Relaxed structures: Hf2GeAs3

One point defect at a time was put into Hf2GeAs3: Ge vacancy; Ge-on-As antisite (8-fold site); Hf vacancy. The perfect cell has 24 atoms. Its lattice was held, and the atoms relaxed.

A neutral Ge vacancy in Hf2GeAs3 (P-4m2), 24-atom cell, relaxed in r2SCAN (VASP):
{"group": "I-4m2", "cell": {"a": 7.38, "c": 16.348}, "sites": [["As", "8g", 0.2395, 0.2395, 0], ["As", "8i", 0, 0.2458, 0.8094], ["As", "8i", 0, 0.2494, 0.3088], ["Ge", "2b", 0, 0, 0.5], ["Ge", "4f", 0, 0.5, 0.5017], ["Hf", "8i", 0, 0.25, 0.634], ["Hf", "8i", 0, 0.2572, 0.1342]]}

A neutral Ge vacancy in Hf2GeAs3 (P-4m2), 24-atom cell, relaxed in PBEsol (GPAW):
{"group": "I-4m2", "cell": {"a": 7.337, "c": 16.238}, "sites": [["As", "8g", 0.2385, 0.2385, 0], ["As", "8i", 0, 0.2465, 0.8082], ["As", "8i", 0, 0.2497, 0.3079], ["Ge", "2b", 0, 0, 0.5], ["Ge", "4f", 0, 0.5, 0.5015], ["Hf", "8i", 0, 0.2499, 0.6334], ["Hf", "8i", 0, 0.2558, 0.1337]]}

A neutral Ge-on-As antisite (8-fold site) in Hf2GeAs3 (P-4m2), 24-atom cell, relaxed in r2SCAN (VASP):
{"group": "I-4m2", "cell": {"a": 7.38, "c": 16.348}, "sites": [["As", "2b", 0, 0, 0.5], ["As", "4f", 0, 0.5, 0.5003], ["As", "8i", 0, 0.2492, 0.6922], ["As", "8i", 0, 0.251, 0.1926], ["Ge", "2a", 0, 0, 0], ["Ge", "8g", 0.2463, 0.2463, 0], ["Hf", "8i", 0, 0.2498, 0.3661], ["Hf", "8i", 0, 0.25, 0.8648]]}

A neutral Ge-on-As antisite (8-fold site) in Hf2GeAs3 (P-4m2), 24-atom cell, relaxed in PBEsol (GPAW):
{"group": "I-4m2", "cell": {"a": 7.337, "c": 16.238}, "sites": [["As", "2b", 0, 0, 0.5], ["As", "4f", 0, 0.5, 0.5004], ["As", "8i", 0, 0.2491, 0.693], ["As", "8i", 0, 0.2508, 0.1934], ["Ge", "2a", 0, 0, 0], ["Ge", "8g", 0.2467, 0.2467, 0], ["Hf", "8i", 0, 0.2499, 0.3667], ["Hf", "8i", 0, 0.2504, 0.8655]]}

A neutral Hf vacancy in Hf2GeAs3 (P-4m2), 24-atom cell, relaxed in r2SCAN (VASP):
23
Lattice="7.38 0 0 0 -7.38 0 -3.69 3.69 -8.174" pbc="T T T"
Ge 3.69 -3.632 -8.064
Ge 3.69 -0.058 -8.064
Hf 0 -1.845 -5.983
Hf 0 1.845 -5.998
Hf 3.69 1.845 -5.976
As -1.833 -3.684 -5.051
As 1.833 -3.684 -5.051
As -1.833 -0.006 -5.051
As 1.833 -0.006 -5.051
As 0 -5.535 -3.217
As 3.69 -5.535 -3.161
As 0 -1.845 -3.119
As 3.69 -1.845 -2.975
Hf 1.85 -3.694 -2.215
Hf 5.53 -3.694 -2.215
Hf 1.85 0.004 -2.215
Hf 5.53 0.004 -2.215
As 1.836 -5.535 -0.01
As 5.544 -5.535 -0.01
Ge 3.69 -3.692 -0.025
As 1.83 -1.845 -0.032
As 5.55 -1.845 -0.032
Ge 3.69 0.002 -0.025

A neutral Hf vacancy in Hf2GeAs3 (P-4m2), 24-atom cell, relaxed in PBEsol (GPAW):
23
Lattice="7.337 0 0 0 -7.337 0 -3.6685 3.6685 -8.1192" pbc="T T T"
Ge 3.669 -3.606 -8.002
Ge 3.669 -0.063 -8.002
Hf 0 -1.834 -5.957
Hf 0 1.834 -5.963
Hf 3.669 1.834 -5.947
As -1.839 -3.649 -5.013
As 1.839 -3.649 -5.013
As -1.839 -0.019 -5.013
As 1.839 -0.019 -5.013
As 0 -5.503 -3.201
As 3.669 -5.503 -3.147
As 0 -1.834 -3.117
As 3.669 -1.834 -2.989
Hf 1.834 -3.675 -2.188
Hf 5.503 -3.675 -2.188
Hf 1.834 0.006 -2.188
Hf 5.503 0.006 -2.188
As 1.83 -5.503 -0.001
As 5.507 -5.503 -0.001
Ge 3.669 -3.664 -0.026
As 1.814 -1.834 -0.031
As 5.523 -1.834 -0.031
Ge 3.669 -0.004 -0.026
